Relaxed point defects in AlGaN2 (I-42d)

Each is one defect in a periodic cell, named by the atoms that it adds and removes. Nearby atoms may have rearranged, and its site needn't be the most stable one. Unless it was free, the lattice is the bulk crystal's, which may come from another functional.

One N vacancy (Al20Ga20N39, charge +3), relaxed in r2SCAN:
79
Lattice="-8.8632 4.4316 0 -4.4316 -8.8632 0 4.4316 0 8.871" pbc="T T T"
Al -8.839 -4.431 0
Al -4.437 -4.419 0.001
Ga -6.633 2.187 -0.001
N -9.898 -5.55 1.102
N -5.487 -5.543 1.094
N -7.821 -3.314 1.103
N -3.389 -3.332 1.115
N -9.904 -1.091 1.116
N -5.479 -1.11 1.108
N -1.049 -1.11 1.121
N -7.8 1.118 1.117
N -3.372 1.097 1.099
Ga -6.687 -4.389 2.229
Ga -2.214 -4.401 2.219
Al -8.844 -2.206 2.216
Al -4.436 -2.212 2.218
Ga -6.639 -0.012 2.219
Ga -2.235 -0.005 2.217
Al -8.856 2.201 2.216
Al -4.398 2.17 2.227
Ga -10.84 -4.651 2.445
Al -4.669 -6.393 2.466
N -7.755 -5.602 3.329
N -3.306 -5.581 3.333
N -9.967 -3.251 3.328
N -5.541 -3.267 3.327
N -1.102 -3.262 3.321
N -7.758 -1.165 3.326
N -3.318 -1.172 3.321
N -5.537 1.164 3.329
N -1.121 1.154 3.337
N -7.762 3.27 3.331
Ga -0.006 -4.436 4.429
Al -6.649 -2.208 4.431
Al -2.204 -2.212 4.429
Ga -4.428 -0.02 4.426
Al -2.22 -6.641 4.451
Ga -8.828 -4.444 4.478
Ga -4.443 -4.386 4.48
Ga -0.007 0.002 4.459
Al -6.642 2.177 4.458
Al -2.246 2.215 4.475
N -3.278 -7.743 5.532
N -5.6 -5.537 5.546
N -1.166 -5.542 5.544
N -3.248 -3.322 5.547
N -5.599 -1.112 5.547
N -1.163 -1.107 5.54
N -7.714 1.105 5.542
N -3.268 1.086 5.545
N -5.602 3.322 5.545
N -7.692 -3.317 5.552
Al -6.647 -4.43 6.643
Ga -8.868 -2.214 6.629
Ga -4.383 -2.192 6.617
Al -6.644 0.023 6.617
Al 2.17 -0.005 6.617
Ga -4.441 2.167 6.612
Ga -4.435 -6.643 6.659
Al -2.207 -4.435 6.659
Ga -0.014 -2.22 6.651
Al -2.203 -0.007 6.655
N -1.122 -7.802 7.745
N -3.324 -5.481 7.763
N 1.097 -5.484 7.759
N -5.535 -3.392 7.763
N -1.105 -3.387 7.765
N 1.108 -1.052 7.757
N -3.32 -1.047 7.766
N -5.544 1.045 7.764
N -1.103 1.049 7.76
N -3.305 3.366 7.754
Ga -6.409 -1.993 8.643
Al -4.67 4.177 8.62
Ga -2.239 -6.651 8.867
Ga 2.168 -2.251 8.858
Ga -2.204 -2.212 8.869
Al -4.388 0.036 8.863
Al -0.004 -0.008 8.868

One N vacancy (Al20Ga20N39, charge -3), loosely relaxed in r2SCAN:
79
Lattice="-8.8632 4.4316 0 -4.4316 -8.8632 0 4.4316 0 8.871" pbc="T T T"
Ga -6.563 -6.696 0.038
Al -8.863 -4.427 0.014
Al -8.848 0.011 0
Ga -6.638 2.27 0.032
Ga -11.224 -2.257 0.12
Al -4.489 -8.686 0.194
N -9.866 -5.553 1.124
N -5.51 -5.464 1.109
N -7.817 -3.304 1.115
N -3.404 -3.334 1.101
N -1.078 -1.218 1.099
N -9.854 -1.058 1.115
N -5.474 -1.115 1.103
N -7.782 1.11 1.108
N -3.396 1.096 1.107
Al -4.436 -6.858 1.991
Ga -11.225 -4.348 2.132
Ga -2.238 -4.479 2.192
Ga -6.645 -4.416 2.216
Al -8.881 -2.213 2.217
Al -4.414 -2.214 2.216
Ga -6.632 0.003 2.22
Ga -2.118 0.043 2.166
Al -8.859 2.194 2.225
Al -4.411 2.22 2.221
N -3.356 -5.678 3.254
N -7.74 -5.595 3.342
N -5.528 -3.255 3.334
N -1.129 -3.293 3.324
N -7.736 -1.166 3.332
N -3.302 -1.154 3.31
N -5.512 1.159 3.334
N -9.93 -3.269 3.358
N -1.128 1.169 3.406
N -7.78 3.168 3.4
Al -2.234 -6.679 4.395
Ga -4.428 -4.485 4.393
Ga -8.854 -4.424 4.442
Ga -0.007 -4.437 4.433
Al -6.63 -2.214 4.443
Al -2.219 -2.225 4.418
Ga -4.391 0.007 4.434
Ga 0 -0.02 4.413
Al -6.631 2.198 4.442
Al -6.636 -6.634 4.461
N -3.284 -7.766 5.534
N -1.194 -5.542 5.516
N -3.271 -3.349 5.515
N -5.569 -1.099 5.533
N -7.694 1.102 5.537
N -5.583 3.308 5.546
N -5.604 -5.52 5.574
N -7.667 -3.315 5.553
N -1.188 -1.121 5.551
N -3.266 1.139 5.58
Ga 0.003 -6.636 6.646
Al -2.227 -4.45 6.647
Ga -0.006 -2.23 6.639
Al -6.628 0.009 6.634
Al 2.208 -0.009 6.623
Ga -4.417 -6.643 6.663
Al -6.644 -4.392 6.707
Ga -4.428 -2.226 6.659
Al -2.21 0.009 6.654
Ga -4.414 2.276 6.712
N -1.129 -7.823 7.664
N 1.086 -5.396 7.67
N -1.127 -3.378 7.745
N 1.099 -1.058 7.748
N -5.52 1.053 7.747
N -3.308 -5.493 7.778
N -5.506 -3.362 7.768
N -3.313 -1.041 7.755
N -1.112 1.056 7.766
N -3.334 3.467 7.845
Al -0.002 -4.445 8.854
Ga -2.22 -2.221 8.869
Ga 2.206 -2.249 8.866
Al 0.004 0.005 8.869

One N vacancy (Al20Ga20N39, charge +1), loosely relaxed in r2SCAN:
79
Lattice="-8.8632 4.4316 0 -4.4316 -8.8632 0 4.4316 0 8.871" pbc="T T T"
Ga -6.656 -6.649 0.002
Al -4.423 -4.428 0.001
Ga -11.072 -2.236 0.017
Al -4.433 -0.001 -0.001
Ga -6.644 2.197 -0.001
N -9.923 -5.534 1.101
N -5.468 -5.55 1.104
N -7.81 -3.328 1.105
N -3.377 -3.32 1.111
N -9.92 -1.118 1.114
N -5.479 -1.109 1.107
N -1.039 -1.095 1.115
N -7.82 1.102 1.108
N -3.386 1.113 1.108
Ga -11.074 -4.414 2.198
Ga -6.653 -4.423 2.224
Ga -2.203 -4.416 2.217
Al -8.854 -2.217 2.216
Al -4.43 -2.213 2.217
Ga -6.647 -0.006 2.216
Ga -2.227 0.003 2.218
Al -8.857 2.213 2.217
Al -4.438 2.214 2.222
Al -4.479 -6.573 2.292
N -7.756 -5.6 3.322
N -3.307 -5.591 3.329
N -9.979 -3.259 3.315
N -5.536 -3.266 3.324
N -1.101 -3.258 3.329
N -7.756 -1.169 3.325
N -3.32 -1.165 3.325
N -5.544 1.166 3.325
N -1.097 1.163 3.322
N -7.752 3.286 3.306
Al -2.208 -6.646 4.443
Ga -8.866 -4.438 4.433
Ga -4.434 -4.418 4.447
Al -6.647 -2.216 4.432
Al -2.214 -2.213 4.437
Ga -8.858 0 4.435
Ga -4.436 -0.004 4.433
Ga 0.007 -0.003 4.445
Al -6.645 2.217 4.431
Al -2.221 2.22 4.44
N -3.26 -7.751 5.545
N -5.594 -5.541 5.542
N -1.161 -5.54 5.547
N -7.7 -3.326 5.538
N -3.265 -3.325 5.549
N -5.601 -1.112 5.545
N -1.16 -1.108 5.543
N -7.692 1.107 5.545
N -3.261 1.105 5.54
N -5.599 3.325 5.544
Al -6.646 -4.433 6.642
Ga -8.856 -2.214 6.646
Al 2.21 -0.004 6.648
Ga -4.438 2.201 6.639
Ga -4.43 -6.648 6.655
Al -2.211 -4.433 6.655
Ga -4.433 -2.21 6.656
Ga 0.004 -2.218 6.654
Al -6.644 -0.007 6.655
Al -2.212 -0.004 6.652
N -1.1 -7.809 7.768
N -3.32 -5.483 7.764
N 1.111 -5.504 7.783
N -5.549 -3.393 7.77
N -1.1 -3.388 7.763
N -3.323 -1.051 7.762
N 1.112 -1.046 7.765
N -5.54 1.048 7.763
N -1.106 1.047 7.759
N -3.312 3.376 7.757
Al -4.481 4.359 8.798
Al -4.425 -4.435 8.868
Ga -2.21 -2.216 8.868
Ga 2.211 -2.221 8.864
Al -4.432 -0.006 8.865

One N vacancy (Al20Ga20N39, charge -1), loosely relaxed in r2SCAN:
79
Lattice="-8.8632 4.4316 0 -4.4316 -8.8632 0 4.4316 0 8.871" pbc="T T T"
Ga -6.647 -6.648 0.003
Al -8.892 -4.419 0.015
Ga -11.274 -2.171 0.031
Ga -6.657 -2.212 0
Al -4.428 -0.002 0.002
Ga -6.631 2.218 0.023
Al -13.179 -4.402 0.089
N -9.899 -5.553 1.124
N -5.48 -5.539 1.1
N -7.814 -3.322 1.109
N -3.382 -3.318 1.098
N -9.911 -1.101 1.094
N -5.481 -1.109 1.11
N -1.039 -1.106 1.113
N -7.813 1.105 1.114
N -3.38 1.101 1.111
Al -4.328 -6.673 2.125
Ga -11.267 -4.482 2.181
Ga -6.645 -4.435 2.21
Ga -2.212 -4.441 2.198
Al -8.897 -2.231 2.204
Al -4.426 -2.217 2.212
Al 0.006 -2.221 2.238
Ga -6.653 -0.004 2.225
Ga -2.2 0 2.215
Al -4.428 2.215 2.223
N -7.744 -5.603 3.326
N -3.309 -5.614 3.309
N -10.004 -3.297 3.299
N -5.534 -3.266 3.322
N -1.126 -3.276 3.327
N -7.768 -1.178 3.323
N -3.314 -1.169 3.321
N -5.526 1.156 3.335
N -1.061 1.175 3.291
N -7.782 3.158 3.431
Al -2.217 -6.673 4.42
Al -6.616 -6.643 4.415
Ga -8.874 -4.431 4.412
Ga -4.424 -4.442 4.422
Ga -0.007 -4.436 4.439
Al -6.648 -2.215 4.431
Al -2.218 -2.222 4.438
Ga -4.41 -0.001 4.434
Ga 0.015 -0.022 4.434
Al -6.627 2.194 4.465
N -1.188 -5.55 5.537
N -5.589 -5.536 5.543
N -7.699 -3.323 5.536
N -3.278 -3.328 5.545
N -5.586 -1.102 5.531
N -7.699 1.105 5.542
N -3.24 1.121 5.537
N -3.256 -7.765 5.56
N -1.179 -1.109 5.55
N -5.578 3.324 5.557
Ga 0.002 -2.222 6.648
Al -6.628 0.026 6.627
Ga -4.427 -6.649 6.657
Ga 0.006 -6.635 6.657
Al -6.639 -4.41 6.659
Al -2.226 -4.436 6.653
Ga -4.453 -2.216 6.674
Al -2.213 0 6.655
Al 2.242 -0.002 6.675
Ga -4.399 2.241 6.664
N 1.078 -5.375 7.655
N -5.516 1.067 7.749
N -1.07 -7.825 7.805
N -3.334 -5.476 7.771
N -5.572 -3.355 7.79
N -1.127 -3.372 7.758
N -3.327 -1.041 7.759
N 1.111 -1.05 7.761
N -1.105 1.043 7.764
N -3.285 3.398 7.78
Al 0.004 -4.428 8.848
Ga 2.231 -2.208 8.866
Al -4.434 0 8.869

One N vacancy (Al20Ga20N39, charge +2, atomic moments summing to 0.4 μB), loosely relaxed in r2SCAN:
79
Lattice="-8.8632 4.4316 0 -4.4316 -8.8632 0 4.4316 0 8.871" pbc="T T T"
Al -8.847 -4.432 -0.001
Al -4.432 -4.422 0
N -9.91 -5.545 1.1
N -5.48 -5.544 1.099
N -7.815 -3.322 1.106
N -3.384 -3.327 1.113
N -9.91 -1.102 1.118
N -5.479 -1.109 1.107
N -1.048 -1.107 1.116
N -7.81 1.109 1.111
N -3.38 1.105 1.104
Ga -6.666 -4.408 2.229
Ga -2.211 -4.408 2.22
Al -8.848 -2.213 2.217
Al -4.433 -2.212 2.218
Ga -6.643 -0.009 2.217
Ga -2.232 -0.002 2.216
Al -8.86 2.204 2.215
Al -4.418 2.193 2.227
Ga -10.959 -4.537 2.325
Al -4.563 -6.498 2.365
N -7.755 -5.6 3.326
N -3.309 -5.585 3.332
N -9.973 -3.255 3.324
N -5.539 -3.265 3.327
N -1.103 -3.261 3.325
N -7.757 -1.167 3.325
N -3.319 -1.168 3.322
N -5.54 1.163 3.327
N -1.11 1.155 3.33
N -7.761 3.273 3.322
Al -2.216 -6.643 4.449
Al -6.649 -2.211 4.433
Al -2.21 -2.213 4.433
Ga -8.864 -0.002 4.432
Ga -4.43 -0.011 4.43
Al -6.641 2.197 4.444
Ga -8.848 -4.443 4.452
Ga -4.441 -4.404 4.462
Ga -0.001 -0.001 4.454
Al -2.23 2.22 4.455
N -3.268 -7.75 5.541
N -5.597 -5.538 5.546
N -1.165 -5.54 5.545
N -7.698 -3.322 5.545
N -3.26 -3.322 5.549
N -5.598 -1.111 5.545
N -1.162 -1.108 5.541
N -7.702 1.105 5.542
N -3.264 1.099 5.542
N -5.599 3.322 5.543
Al -6.647 -4.431 6.642
Ga -8.865 -2.214 6.636
Ga -4.407 -2.196 6.638
Al -6.642 0.008 6.636
Al 2.194 -0.008 6.635
Ga -4.438 2.189 6.628
Ga -4.431 -6.645 6.656
Al -2.211 -4.433 6.657
Ga -0.005 -2.22 6.652
Al -2.207 -0.004 6.652
N -1.112 -7.805 7.757
N -3.322 -5.482 7.765
N 1.101 -5.49 7.767
N -5.539 -3.391 7.764
N -1.105 -3.386 7.764
N 1.109 -1.051 7.76
N -3.319 -1.047 7.764
N -5.541 1.047 7.761
N -1.104 1.048 7.76
N -3.308 3.371 7.757
Al -4.563 4.283 8.725
Ga -6.525 -2.111 8.764
Ga -2.232 -6.65 8.87
Ga -2.207 -2.213 8.869
Ga 2.19 -2.238 8.858
Al -4.412 0.015 8.862
Al -0.002 -0.006 8.868
Ga -2.207 2.191 8.869

One N vacancy (Al20Ga20N39, charge -2, atomic moments summing to 0.5 μB), loosely relaxed in r2SCAN:
79
Lattice="-8.8632 4.4316 0 -4.4316 -8.8632 0 4.4316 0 8.871" pbc="T T T"
Ga -6.617 -6.66 0.007
Al -8.879 -4.42 0.015
Ga -2.21 -2.226 -0.001
Al -4.425 0.004 0
Ga -6.636 2.251 0.03
Ga -11.249 -2.221 0.069
Al -4.395 -8.733 0.157
N -9.881 -5.55 1.127
N -5.495 -5.51 1.098
N -7.812 -3.314 1.112
N -3.394 -3.327 1.099
N -1.059 -1.153 1.112
N -9.882 -1.084 1.101
N -5.476 -1.109 1.106
N -7.8 1.108 1.11
N -3.38 1.1 1.11
Al -4.373 -6.792 2.042
Ga -2.227 -4.467 2.194
Ga -11.245 -4.412 2.165
Ga -6.641 -4.432 2.211
Al -8.887 -2.223 2.21
Al -4.421 -2.217 2.214
Ga -6.643 0.001 2.222
Ga -2.17 0.013 2.204
Al -8.858 2.204 2.231
Al -4.418 2.218 2.222
N -3.34 -5.658 3.271
N -7.741 -5.6 3.334
N -9.961 -3.284 3.331
N -5.532 -3.262 3.325
N -1.129 -3.286 3.323
N -7.751 -1.172 3.326
N -3.313 -1.164 3.32
N -5.518 1.158 3.334
N -1.1 1.167 3.351
N -7.779 3.163 3.416
Al -2.228 -6.678 4.403
Al -6.627 -6.64 4.438
Ga -4.428 -4.47 4.4
Ga -8.862 -4.43 4.429
Ga -0.006 -4.436 4.435
Al -6.639 -2.215 4.437
Al -2.218 -2.226 4.428
Ga -4.401 0.007 4.438
Ga 0.006 -0.023 4.425
Al -6.627 2.197 4.454
N -3.27 -7.765 5.547
N -1.192 -5.548 5.522
N -7.684 -3.318 5.544
N -3.274 -3.343 5.524
N -5.577 -1.1 5.531
N -7.694 1.103 5.539
N -5.6 -5.528 5.559
N -1.185 -1.117 5.552
N -3.254 1.133 5.564
N -5.581 3.318 5.556
Al -2.226 -4.443 6.646
Ga -0.001 -2.228 6.644
Al -6.626 0.018 6.631
Ga -4.425 -6.645 6.658
Ga 0.004 -6.634 6.652
Al -6.643 -4.398 6.685
Ga -4.438 -2.223 6.662
Al -2.211 0.006 6.657
Al 2.224 -0.003 6.651
Ga -4.404 2.266 6.697
N -1.106 -7.818 7.735
N 1.086 -5.387 7.662
N -3.326 -5.479 7.769
N -5.533 -3.357 7.774
N -1.127 -3.378 7.751
N 1.105 -1.054 7.756
N -3.319 -1.042 7.755
N -5.517 1.061 7.751
N -1.109 1.053 7.768
N -3.314 3.447 7.825
Al 0.003 -4.441 8.85
Ga -2.221 -2.217 8.869
Al -4.425 0.003 8.87

One Ga vacancy (Al20Ga19N40, charge -3), relaxed in r2SCAN:
79
Lattice="-8.8632 4.4316 0 -4.4316 -8.8632 0 4.4316 0 8.871" pbc="T T T"
Ga -11.086 -2.224 0.01
Ga -2.216 -2.2 0
Al -8.87 -0.004 -0.001
Al 0.007 -0.003 0.024
Ga -6.635 2.209 0.005
N -3.373 -7.751 1.113
N -9.894 -5.535 1.094
N -5.472 -5.522 1.092
N -7.818 -3.314 1.11
N -3.379 -3.323 1.106
N -9.919 -1.108 1.111
N -5.477 -1.114 1.1
N -1.048 -1.119 1.107
N -7.819 1.087 1.088
N -3.402 1.1 1.085
Al -4.459 -6.681 2.247
Ga -6.655 -4.454 2.215
Ga -2.22 -4.433 2.23
Al -8.868 -2.215 2.222
Al -4.428 -2.218 2.216
Ga -6.638 0.017 2.212
Al -8.836 2.24 2.245
Al -4.428 2.212 2.211
Ga -11.12 -4.461 2.271
Ga -2.173 0.025 2.262
N -1.21 1.268 3.234
N -7.657 3.156 3.235
N -7.788 -5.578 3.336
N -3.324 -5.596 3.318
N -5.548 -3.27 3.32
N -1.109 -3.273 3.316
N -9.971 -3.246 3.325
N -7.746 -1.164 3.32
N -3.324 -1.19 3.319
N -5.507 1.141 3.334
Ga -4.446 -4.465 4.436
Ga -8.887 -4.424 4.437
Ga 0.011 -4.408 4.435
Al -6.648 -2.218 4.432
Ga -4.406 -0.012 4.433
Al -6.66 2.243 4.412
Al -2.2 2.183 4.413
Al -2.243 -6.666 4.459
Al -2.188 -2.201 4.454
N -1.14 -5.51 5.535
N -3.291 -3.358 5.529
N -7.698 -3.318 5.549
N -5.598 -1.116 5.545
N -7.675 1.108 5.544
N -3.157 -7.657 5.64
N -5.623 -5.545 5.55
N -1.275 -1.207 5.631
N -3.276 1.106 5.555
N -5.591 3.322 5.557
Ga -4.406 -6.694 6.607
Ga -4.416 -2.226 6.647
Ga -0.022 -2.165 6.595
Al -6.646 0.005 6.647
Al -2.192 -0.03 6.622
Al 2.193 0.028 6.631
Ga -4.431 2.216 6.649
Ga -0.016 -6.644 6.656
Al -6.65 -4.441 6.654
Al -2.214 -4.432 6.651
N -1.081 -7.82 7.789
N -3.325 -5.458 7.773
N 1.118 -5.477 7.761
N -5.546 -3.382 7.761
N -1.099 -3.396 7.769
N -3.351 -1.052 7.777
N 1.115 -1.053 7.762
N -5.544 1.046 7.764
N -1.121 1.044 7.758
N -3.324 3.382 7.772
Al 0.001 0 8.849
Ga -2.221 -6.649 8.87
Al -4.43 -4.433 8.869
Al 0.002 -4.427 8.865
Ga -2.211 -2.219 8.852

One Ga vacancy (Al20Ga19N40, charge -2, atomic moments summing to 0.7 μB), loosely relaxed in r2SCAN:
79
Lattice="-8.8632 4.4316 0 -4.4316 -8.8632 0 4.4316 0 8.871" pbc="T T T"
Ga -6.652 -6.649 0.001
Al -8.864 -4.433 -0.001
Ga -11.084 -2.221 0.008
Ga -2.216 -2.204 -0.001
Al 0.003 -0.002 0.017
Ga -6.638 2.209 0.001
N -3.379 -7.751 1.113
N -9.905 -5.537 1.103
N -5.474 -5.524 1.094
N -7.817 -3.317 1.108
N -3.381 -3.322 1.104
N -9.915 -1.108 1.108
N -5.479 -1.114 1.101
N -1.05 -1.115 1.109
N -7.817 1.095 1.097
N -3.396 1.101 1.094
Al -4.451 -6.667 2.239
Ga -6.654 -4.448 2.215
Ga -2.22 -4.433 2.221
Al -8.865 -2.215 2.218
Al -4.43 -2.219 2.215
Al 0.005 -2.204 2.235
Ga -6.639 0.008 2.214
Al -4.427 2.212 2.216
Ga -11.106 -4.437 2.256
Ga -2.182 0.014 2.259
N -1.205 1.266 3.24
N -7.646 3.149 3.233
N -7.782 -5.58 3.334
N -3.325 -5.59 3.316
N -5.547 -3.268 3.32
N -1.11 -3.276 3.317
N -9.97 -3.247 3.326
N -7.749 -1.166 3.321
N -3.326 -1.187 3.321
N -5.515 1.145 3.332
Al -2.233 -6.649 4.442
Ga -4.446 -4.454 4.434
Ga -8.88 -4.425 4.438
Al -6.647 -2.218 4.433
Al -2.2 -2.214 4.442
Ga -8.855 0.015 4.434
Ga -4.411 -0.013 4.436
Al -6.644 2.224 4.435
Al -2.207 2.195 4.424
N -5.62 -5.539 5.549
N -1.146 -5.516 5.538
N -3.288 -3.352 5.534
N -7.699 -3.319 5.548
N -5.597 -1.115 5.546
N -7.679 1.102 5.546
N -3.162 -7.653 5.63
N -1.264 -1.217 5.624
N -3.273 1.107 5.553
N -5.591 3.322 5.555
Ga -4.422 -6.679 6.614
Ga -4.419 -2.224 6.649
Ga -0.009 -2.184 6.61
Al -2.192 -0.019 6.624
Al 2.198 0.014 6.636
Ga -0.012 -6.644 6.656
Al -6.651 -4.436 6.655
Al -2.217 -4.433 6.651
Al -6.645 0 6.651
Ga -4.429 2.215 6.652
N -1.092 -7.818 7.78
N -3.329 -5.47 7.769
N 1.115 -5.479 7.763
N -5.545 -3.382 7.763
N -1.102 -3.393 7.765
N 1.112 -1.053 7.761
N -3.338 -1.048 7.77
N -5.542 1.048 7.764
N -1.115 1.045 7.757
N -3.324 3.382 7.771
Al 0.002 -4.428 8.865
Ga -2.212 -2.22 8.855
Al -4.436 -0.002 8.869
Al 0.001 -0.001 8.856

One Al vacancy (Al19Ga20N40, charge -3), relaxed in r2SCAN:
79
Lattice="-8.8632 4.4316 0 -4.4316 -8.8632 0 4.4316 0 8.871" pbc="T T T"
Ga -11.114 -2.246 0.026
Ga -2.178 -2.191 0.016
N -9.9 -5.539 1.117
N -5.496 -5.536 1.113
N -3.409 -3.353 1.101
N -7.816 -3.317 1.107
N -9.876 -1.081 1.103
N -5.473 -1.115 1.103
N -7.791 1.106 1.107
N -3.392 1.107 1.112
N -3.277 -7.644 1.22
N -1.151 -1.224 1.21
Al -4.413 -6.664 2.199
Ga -11.11 -4.408 2.183
Ga -6.649 -4.439 2.214
Ga -2.208 -4.431 2.208
Al -8.869 -2.21 2.22
Al -4.421 -2.227 2.209
Al -0.012 -2.201 2.189
Ga -6.642 0.006 2.207
Ga -2.18 -0.026 2.169
Al -4.428 2.214 2.211
N -7.757 -5.6 3.331
N -3.323 -5.571 3.342
N -5.546 -3.259 3.323
N -1.094 -3.283 3.343
N -7.74 -1.167 3.324
N -3.349 -1.179 3.336
N -5.537 1.164 3.326
N -1.12 1.17 3.317
N -7.747 3.248 3.323
N -9.938 -3.263 3.35
Al -2.212 -6.648 4.431
Ga -4.424 -4.428 4.432
Al -6.649 -2.219 4.442
Al -2.213 -2.218 4.416
Ga -8.864 -0.007 4.438
Ga -4.426 -0.008 4.432
Ga -0.003 -0.004 4.398
Al -6.642 2.221 4.432
Al -2.211 2.21 4.434
Ga -8.858 -4.429 4.458
N -3.287 -7.768 5.504
N -5.577 -5.531 5.514
N -1.164 -5.523 5.53
N -7.678 -3.32 5.546
N -3.263 -3.309 5.546
N -5.604 -1.107 5.546
N -1.165 -1.118 5.53
N -7.687 1.103 5.54
N -3.262 1.083 5.519
N -5.6 3.314 5.537
Ga -4.426 -6.651 6.644
Al -2.221 -4.444 6.647
Ga 0.006 -2.219 6.648
Al -2.203 0.008 6.641
Ga -0.021 -6.692 6.695
Al -6.655 -4.451 6.672
Ga -4.434 -2.211 6.658
Al -6.646 -0.001 6.664
Al 2.23 0.014 6.66
Ga -4.402 2.256 6.689
N -1.224 -7.719 7.652
N 1.105 -1.067 7.748
N -5.534 1.042 7.749
N -3.205 3.28 7.653
N -3.35 -5.454 7.758
N 1.11 -5.476 7.754
N -5.533 -3.366 7.756
N -1.113 -3.389 7.755
N -3.312 -1.04 7.756
N -1.077 1.019 7.754
Ga -2.188 -6.686 8.844
Ga -2.232 2.255 8.842
Al -0.004 -4.455 8.868
Al -4.448 -4.428 8.867
Ga -2.214 -2.216 8.866
Al -4.42 0.023 8.867
Al 0.024 -0.006 8.862

One Al vacancy (Al19Ga20N40, charge -2, atomic moments summing to 0.7 μB), loosely relaxed in r2SCAN:
79
Lattice="-8.8632 4.4316 0 -4.4316 -8.8632 0 4.4316 0 8.871" pbc="T T T"
Ga -11.114 -2.24 0.021
Ga -2.186 -2.2 0.004
N -9.906 -5.538 1.117
N -5.49 -5.534 1.114
N -7.817 -3.318 1.108
N -3.397 -3.345 1.099
N -9.889 -1.09 1.104
N -5.471 -1.114 1.1
N -7.795 1.1 1.109
N -3.383 1.109 1.108
N -3.287 -7.646 1.226
N -1.143 -1.231 1.216
Al -4.423 -6.652 2.213
Ga -11.105 -4.414 2.194
Ga -6.648 -4.434 2.215
Ga -2.211 -4.433 2.212
Al -8.87 -2.212 2.218
Al -4.419 -2.225 2.208
Ga -6.638 -0.002 2.209
Ga -2.181 -0.011 2.18
Al -8.858 2.217 2.206
Al -4.426 2.214 2.21
N -7.756 -5.599 3.328
N -3.325 -5.572 3.345
N -9.948 -3.263 3.346
N -5.542 -3.259 3.322
N -1.098 -3.281 3.339
N -7.743 -1.167 3.322
N -3.335 -1.174 3.328
N -5.535 1.163 3.323
N -1.117 1.171 3.324
N -7.745 3.251 3.326
Al -2.214 -6.646 4.431
Ga -8.859 -4.429 4.448
Ga -4.429 -4.426 4.437
Al -6.646 -2.216 4.435
Al -2.212 -2.218 4.421
Ga -8.861 -0.005 4.435
Ga -4.425 -0.009 4.428
Ga -0.001 -0.004 4.408
Al -6.641 2.216 4.429
Al -2.212 2.214 4.434
N -3.281 -7.764 5.516
N -5.589 -5.532 5.53
N -1.165 -5.521 5.528
N -7.682 -3.317 5.538
N -3.265 -3.311 5.547
N -5.602 -1.107 5.543
N -1.164 -1.116 5.534
N -7.687 1.103 5.539
N -3.261 1.086 5.522
N -5.598 3.313 5.532
Ga -4.425 -6.648 6.648
Al -2.22 -4.44 6.648
Ga 0.006 -2.221 6.648
Al -2.206 0.002 6.644
Ga -0.005 -6.667 6.669
Al -6.656 -4.43 6.664
Ga -4.435 -2.212 6.658
Al -6.647 -0.003 6.658
Al 2.23 0.001 6.651
Ga -4.425 2.227 6.663
N -1.206 -7.709 7.638
N -3.22 3.264 7.642
N 1.108 -1.062 7.748
N -3.34 -5.462 7.762
N 1.111 -5.477 7.754
N -5.539 -3.369 7.761
N -1.11 -3.388 7.756
N -3.316 -1.043 7.758
N -5.536 1.039 7.751
N -1.089 1.031 7.756
Ga -2.184 -6.676 8.856
Al -4.444 -4.429 8.869
Al -0.002 -4.448 8.866
Ga -2.213 -2.218 8.866
Al -4.425 0.013 8.868
Al 0.02 -0.003 8.863
Ga -2.229 2.24 8.863

One interstitial N atom (Al20Ga20N41, charge +1, atomic moments summing to 1.5 μB), loosely relaxed in r2SCAN:
81
Lattice="-8.8632 4.4316 0 -4.4316 -8.8632 0 4.4316 0 8.871" pbc="T T T"
Al -0.046 0.001 0.003
N -3.435 -7.769 1.113
N -9.875 -5.467 1.106
N -5.503 -5.536 1.101
N -7.799 -3.291 1.1
N -3.384 -3.347 1.095
N -9.995 -1.17 1.1
N -5.413 -1.154 1.095
N -1.155 -1.047 1.105
N -8.445 1.13 1.123
N -7.166 1.077 1.059
N -3.424 1.142 1.097
Al -4.469 -6.645 2.219
Ga -2.255 -4.453 2.219
Ga -11.108 -4.419 2.207
Ga -6.654 -4.421 2.212
Al -4.4 -2.256 2.221
Al -8.877 -2.218 2.196
Ga -2.295 0.055 2.23
Al -4.435 2.25 2.221
Al -0.249 -2.067 2.352
Ga -6.421 -0.151 2.364
N -7.762 -5.58 3.326
N -3.355 -5.605 3.326
N -9.984 -3.261 3.308
N -5.55 -3.258 3.324
N -7.761 -1.151 3.304
N -3.351 -1.157 3.344
N 1.067 -1.169 3.311
N -1.144 1.178 3.332
N -1.21 -3.264 3.376
N -5.502 1.184 3.372
Al -6.666 -6.628 4.441
Al -2.223 -6.644 4.412
Ga -8.887 -4.429 4.423
Ga -4.451 -4.43 4.431
Ga -0.032 -4.416 4.418
Al -6.669 -2.23 4.435
Ga -0.031 0.023 4.445
Al -6.673 2.221 4.428
Al -2.279 -2.205 4.484
Ga -4.417 0.009 4.491
N -3.261 -7.756 5.511
N -5.615 -5.524 5.544
N -1.185 -5.532 5.522
N -7.727 -3.32 5.533
N -5.627 -1.109 5.539
N -1.197 -1.094 5.548
N -7.74 1.118 5.512
N -5.618 3.329 5.531
N -3.307 -3.324 5.565
N -3.27 1.13 5.567
Ga -4.392 -6.623 6.593
Ga -0.037 -6.648 6.636
Al -6.675 -4.414 6.632
Al -2.219 -4.422 6.643
Ga -4.466 -2.223 6.649
Ga -0.025 -2.207 6.64
Al -6.72 -0.006 6.603
Al 2.202 0.002 6.636
Ga -4.465 2.217 6.645
Al -2.224 0.022 6.66
N -3.329 -5.463 7.746
N 1.071 -5.488 7.743
N 1.089 -1.044 7.736
N -5.632 1.056 7.696
N -1.051 1.066 7.697
N -1.132 -7.814 7.75
N -5.568 -3.383 7.757
N -1.121 -3.37 7.753
N -3.356 -1.02 7.773
N -3.344 3.382 7.767
Al -4.669 -0.123 8.739
Ga -1.998 2.383 8.701
Al 0.011 0.009 8.849
Ga -2.233 -6.637 8.858
Al -4.399 -4.378 8.856
Al -0.023 -4.436 8.859
Ga -6.726 -2.258 8.856
Ga -2.213 -2.197 8.865
Ga 2.165 -2.209 8.854
